Relaxed surfaces of Ce3Pd2O8 (I4/mmm)

Miller indices refer to the conventional cell with roughly a = 5.5 Å, c = 10.8 Å. A slab's termination, or an adsorbate's site, needn't be the most stable one. Unless it was free, the lattice is the bulk crystal's, which may come from another functional.

A (112) slab with H2O added as an adsorbate (9 Ce, 2 H, 25 O and 6 Pd atoms), relaxed in r2SCAN with the first 13 atoms held:
42
Lattice="6.8844 0 0 0 7.7682 0 0 0 23.6439" pbc="T T F"
O 3.43 1.862 6.589
O 0.254 3.878 6.593
Pd 3.546 3.874 6.617
O 3.414 5.879 6.574
O 0.107 0.002 6.654
Ce 1.247 1.888 7.359
Ce 1.247 5.869 7.358
Ce 4.693 0.002 7.458
Pd 5.836 3.887 8.106
O 5.898 1.899 8.199
O 2.383 3.877 8.191
O 5.896 5.875 8.19
O 2.427 7.755 8.154
O 4.845 0.002 9.735
O 1.285 1.991 9.729
O 1.278 5.766 9.737
O 4.765 3.89 9.828
Pd 1.36 7.764 9.819
Ce 5.937 1.974 10.579
Ce 2.497 3.883 10.564
Ce 5.939 5.797 10.583
Pd 3.622 0.002 11.303
O 0.217 3.877 11.331
O 0.142 0.005 11.393
O 3.711 1.997 11.4
O 3.706 5.777 11.399
O 2.606 3.89 12.934
O 2.529 7.767 12.945
O 5.966 1.881 12.983
O 5.969 5.889 12.982
Pd 6.026 3.887 13.059
Ce 0.387 0.03 13.695
Ce 3.737 1.892 13.787
Ce 3.725 5.869 13.782
O 1.563 1.883 14.52
Pd 1.443 3.875 14.507
O 4.669 0.006 14.589
O 4.722 3.895 14.568
O 1.586 5.874 14.578
H 5.779 7.531 15.932
O 6.735 7.548 16.185
H 0.132 6.644 16.366

A (112) slab with H2O added as an adsorbate (9 Ce, 2 H, 25 O and 6 Pd atoms), relaxed in r2SCAN with the first 13 atoms held:
42
Lattice="6.8844 0 0 0 7.7682 0 0 0 23.6439" pbc="T T F"
O 3.43 1.862 6.589
O 0.254 3.878 6.593
Pd 3.546 3.874 6.617
O 3.414 5.879 6.574
O 0.107 0.002 6.654
Ce 1.247 1.888 7.359
Ce 1.247 5.869 7.358
Ce 4.693 0.002 7.458
Pd 5.836 3.887 8.106
O 5.898 1.899 8.199
O 2.383 3.877 8.191
O 5.896 5.875 8.19
O 2.427 7.755 8.154
O 4.851 0.002 9.726
O 1.284 1.99 9.734
O 1.277 5.764 9.738
O 4.765 3.892 9.829
Pd 1.356 7.762 9.819
Ce 5.943 1.972 10.574
Ce 2.515 3.886 10.592
Ce 5.936 5.797 10.569
Pd 3.619 0.009 11.282
O 0.22 3.878 11.328
O 3.699 1.999 11.386
O 3.691 5.789 11.39
O 0.142 7.763 11.402
O 2.529 0.022 12.928
O 5.957 5.872 12.949
O 5.97 1.888 12.959
O 2.719 3.891 13
Pd 6.06 3.882 13.032
Ce 0.319 7.754 13.685
Ce 3.699 1.86 13.758
Ce 3.693 5.921 13.756
O 4.781 0 14.476
O 1.561 5.951 14.502
O 1.599 1.845 14.575
Pd 1.46 3.887 14.579
O 4.874 3.891 14.7
H 5.641 3.884 15.383
O 0.157 3.894 16.079
H 0.297 3.057 16.536

A (112) slab with H2O added as an adsorbate (9 Ce, 2 H, 25 O and 6 Pd atoms), relaxed in r2SCAN with the first 13 atoms held:
42
Lattice="6.8844 0 0 0 7.7682 0 0 0 23.6439" pbc="T T F"
O 3.43 1.862 6.589
O 0.254 3.878 6.593
Pd 3.546 3.874 6.617
O 3.414 5.879 6.574
O 0.107 0.002 6.654
Ce 1.247 1.888 7.359
Ce 1.247 5.869 7.358
Ce 4.693 0.002 7.458
Pd 5.836 3.887 8.106
O 5.898 1.899 8.199
O 2.383 3.877 8.191
O 5.896 5.875 8.19
O 2.427 7.755 8.154
O 4.844 0.001 9.733
O 1.287 1.989 9.732
O 1.281 5.765 9.736
O 4.761 3.893 9.827
Pd 1.364 7.762 9.821
Ce 5.94 1.973 10.572
Ce 2.503 3.886 10.588
Ce 5.933 5.796 10.567
Pd 3.623 0.009 11.307
O 0.224 3.878 11.311
O 3.703 2.003 11.403
O 3.695 5.784 11.41
O 0.151 7.763 11.402
O 5.966 5.872 12.944
O 2.558 0.024 12.968
O 5.976 1.889 12.952
O 2.658 3.891 12.997
Pd 6.039 3.881 13.019
Ce 0.32 7.753 13.674
Ce 3.733 1.891 13.778
Ce 3.733 5.89 13.779
O 4.847 0.003 14.497
O 1.564 5.932 14.516
O 1.584 1.861 14.594
Pd 1.444 3.89 14.55
O 4.825 3.886 14.632
H 6.03 3.859 15.613
O 0.053 3.825 16.108
H 0.138 2.918 16.428

A (112) slab with NH3 added as an adsorbate (9 Ce, 3 H, 1 N, 24 O and 6 Pd atoms), relaxed in r2SCAN with the first 13 atoms held:
43
Lattice="6.8844 0 0 0 7.7682 0 0 0 23.6439" pbc="T T F"
O 3.43 1.862 6.589
O 0.254 3.878 6.593
Pd 3.546 3.874 6.617
O 3.414 5.879 6.574
O 0.107 0.002 6.654
Ce 1.247 1.888 7.359
Ce 1.247 5.869 7.358
Ce 4.693 0.002 7.458
Pd 5.836 3.887 8.106
O 5.898 1.899 8.199
O 2.383 3.877 8.191
O 5.896 5.875 8.19
O 2.427 7.755 8.154
O 4.838 0.001 9.735
O 1.286 1.99 9.729
O 1.279 5.765 9.735
O 4.766 3.893 9.83
Pd 1.359 7.763 9.82
Ce 5.943 1.971 10.578
Ce 2.496 3.885 10.563
Ce 5.939 5.798 10.575
Pd 3.616 0.007 11.309
O 0.224 3.877 11.329
O 0.134 0 11.392
O 3.713 2.002 11.397
O 3.704 5.782 11.403
O 2.616 3.892 12.938
O 2.526 0.016 12.963
O 5.983 1.885 12.98
O 5.978 5.877 12.97
Pd 6.039 3.882 13.06
Ce 0.314 0 13.721
Ce 3.736 1.896 13.767
Ce 3.736 5.885 13.765
Pd 1.463 3.895 14.523
O 4.764 7.767 14.524
O 1.605 1.903 14.599
O 4.735 3.891 14.573
O 1.587 5.894 14.577
N 0.165 0.023 16.35
H 6.069 0.033 16.603
H 0.622 0.857 16.697
H 0.616 6.97 16.731

A (112) slab with NH3 added as an adsorbate (9 Ce, 3 H, 1 N, 24 O and 6 Pd atoms), relaxed in r2SCAN with the first 13 atoms held:
43
Lattice="6.8844 0 0 0 7.7682 0 0 0 23.6439" pbc="T T F"
O 3.43 1.862 6.589
O 0.254 3.878 6.593
Pd 3.546 3.874 6.617
O 3.414 5.879 6.574
O 0.107 0.002 6.654
Ce 1.247 1.888 7.359
Ce 1.247 5.869 7.358
Ce 4.693 0.002 7.458
Pd 5.836 3.887 8.106
O 5.898 1.899 8.199
O 2.383 3.877 8.191
O 5.896 5.875 8.19
O 2.427 7.755 8.154
O 4.845 0.002 9.735
O 1.287 1.99 9.733
O 1.28 5.766 9.739
O 4.765 3.892 9.829
Pd 1.364 7.763 9.822
Ce 5.94 1.976 10.57
Ce 2.5 3.885 10.593
Ce 5.937 5.794 10.567
Pd 3.623 0.007 11.308
O 0.223 3.877 11.32
O 0.149 0.001 11.405
O 3.706 1.998 11.401
O 3.703 5.785 11.406
O 5.975 5.872 12.948
O 2.553 0.013 12.971
O 5.976 1.891 12.957
O 2.633 3.89 12.956
Pd 6.036 3.883 13.033
Ce 0.3 7.767 13.671
Ce 3.724 1.902 13.767
Ce 3.727 5.88 13.766
O 4.87 7.765 14.509
O 1.597 1.857 14.602
Pd 1.467 3.895 14.576
O 4.767 3.892 14.608
O 1.579 5.938 14.587
H 6.14 3.907 15.801
N 0.215 3.904 16.201
H 0.347 3.075 16.768
H 0.359 4.736 16.76

A (112) slab (9 Ce, 24 O and 6 Pd atoms), relaxed in r2SCAN with the first 13 atoms held:
39
Lattice="6.8844 0 0 0 7.7682 0 0 0 23.6439" pbc="T T F"
O 3.43 1.862 6.589
O 0.254 3.878 6.593
Pd 3.546 3.874 6.617
O 3.414 5.879 6.574
O 0.107 0.002 6.654
Ce 1.247 1.888 7.359
Ce 1.247 5.869 7.358
Ce 4.693 0.002 7.458
Pd 5.836 3.887 8.106
O 5.898 1.899 8.199
O 2.383 3.877 8.191
O 5.896 5.875 8.19
O 2.427 7.755 8.154
O 4.841 0.001 9.737
O 1.289 1.988 9.729
O 1.282 5.766 9.735
O 4.765 3.893 9.829
Pd 1.368 7.763 9.824
Ce 5.94 1.973 10.573
Ce 2.496 3.885 10.573
Ce 5.937 5.796 10.57
Pd 3.626 0.007 11.32
O 0.23 3.876 11.315
O 0.152 -0.001 11.407
O 3.711 2.003 11.41
O 3.704 5.781 11.415
O 5.981 5.869 12.944
O 2.566 0.014 12.99
O 5.983 1.893 12.954
O 2.611 3.894 12.952
Pd 6.043 3.882 13.039
Ce 0.3 7.765 13.683
Ce 3.745 1.9 13.787
Ce 3.747 5.882 13.785
Pd 1.45 3.897 14.527
O 4.888 7.765 14.489
O 1.583 1.892 14.572
O 4.74 3.891 14.55
O 1.563 5.908 14.555
